Relaxed surfaces of MgSnP2 (I-42d)

Miller indices refer to the conventional cell with roughly a = 5.9 Å, c = 11.5 Å. A slab's termination, or an adsorbate's site, needn't be the most stable one. Unless it was free, the lattice is the bulk crystal's, which may come from another functional.

A (001) slab (12 Mg, 24 P and 12 Sn atoms), relaxed in r2SCAN:
48
Lattice="5.9007 0 0 0 11.8013 0 0 0 31.5633" pbc="T T F"
P 3.802 2.235 7.121
P 2.147 3.682 7.128
Sn 0.019 2.958 8.518
Sn 5.21 8.149 8.734
Mg 3.235 0.445 8.783
Mg 2.713 5.512 8.751
P 1.451 7.392 9.942
P 4.514 10.311 9.871
P 1.359 1.437 10.086
P 4.579 4.498 10.077
Mg 2.981 2.949 11.413
Mg 2.941 8.895 11.39
Sn 0.085 5.938 11.534
Sn 0.016 11.701 11.494
P 4.431 1.409 12.876
P 1.546 4.445 12.922
P 4.451 7.42 12.889
P 1.51 10.29 12.942
Mg 0.022 2.922 14.298
Sn 3.014 5.917 14.334
Mg 0.024 8.848 14.389
Sn 2.97 11.793 14.36
P 1.504 1.475 15.782
P 4.448 4.407 15.751
P 1.555 7.376 15.782
P 4.448 10.345 15.812
Sn 2.97 2.959 17.203
Mg 0.024 5.904 17.175
Sn 3.014 8.834 17.229
Mg 0.022 0.029 17.265
P 1.51 4.461 18.622
P 1.546 10.307 18.641
P 4.431 1.542 18.687
P 4.451 7.332 18.674
Sn 0.085 8.814 20.029
Sn 0.016 3.05 20.069
Mg 2.981 0.002 20.15
Mg 2.941 5.857 20.174
P 1.359 1.513 21.478
P 4.579 10.254 21.486
P 1.451 7.36 21.621
P 4.514 4.44 21.693
Mg 3.235 2.505 22.78
Sn 5.21 6.602 22.83
Mg 2.713 9.24 22.813
Sn 0.019 11.793 23.045
P 3.802 0.716 24.443
P 2.147 11.07 24.436

A (103) slab (16 Mg, 32 P and 16 Sn atoms), relaxed in r2SCAN with the first 22 atoms held:
64
Lattice="5.9007 0 0 0 21.107 0 0 0 27.1747" pbc="T T F"
Mg 2.95 7.826 11.579
Mg 0 18.38 11.579
P 1.453 9.846 11.981
P 4.403 20.399 11.981
Mg 0 1.312 12.382
Mg 2.95 11.866 12.382
P 4.425 3.35 12.772
P 1.475 13.904 12.772
Sn 0 5.352 13.186
Sn 2.95 15.905 13.186
P 4.448 7.371 13.587
P 1.497 17.925 13.587
Sn 0 9.391 13.989
Sn 2.95 19.945 13.989
P 1.475 0.839 14.403
P 4.425 11.392 14.403
Mg 2.95 2.877 14.792
Mg 0 13.431 14.792
P 1.453 4.897 15.194
P 4.403 15.451 15.194
Mg 2.95 6.917 15.596
Mg 0 17.47 15.596
Sn 0.504 20 7.355
P 2.418 5.767 7.567
P 4.251 0.158 7.842
P 1.5 10.345 7.834
Sn 2.791 8.208 8.202
P 1.254 14.668 8.514
Mg 5.305 2.287 8.585
P 4.003 4.623 8.653
Mg 2.613 12.566 8.655
Mg 0.192 6.031 9.091
Mg 2.583 16.557 9.425
P 1.423 18.862 9.506
P 4.724 8.112 9.692
Sn 0.053 10.28 9.932
Sn 2.943 20.838 9.951
P 1.393 1.83 10.261
P 4.471 12.265 10.331
Sn 0.074 14.314 10.654
Sn 2.883 3.822 10.826
P 1.449 5.805 11.234
P 4.44 16.314 11.153
P 4.399 19.492 15.941
P 1.49 8.982 16.021
Sn 5.833 0.367 16.349
Sn 3.025 10.982 16.52
P 1.521 13.032 16.844
P 4.344 2.36 16.914
Sn 5.894 4.458 17.224
Sn 3.003 15.016 17.243
P 1.774 17.185 17.483
P 4.373 6.435 17.669
Mg 5.533 8.739 17.749
Mg 3.143 19.265 18.084
Mg 5.564 12.73 18.519
P 1.052 20.674 18.522
Mg 2.355 1.903 18.59
P 4.205 10.629 18.66
Sn 5.741 17.088 18.973
P 1.301 4.032 19.332
P 4.451 14.952 19.341
P 5.368 19.53 19.607
Sn 3.455 5.296 19.819
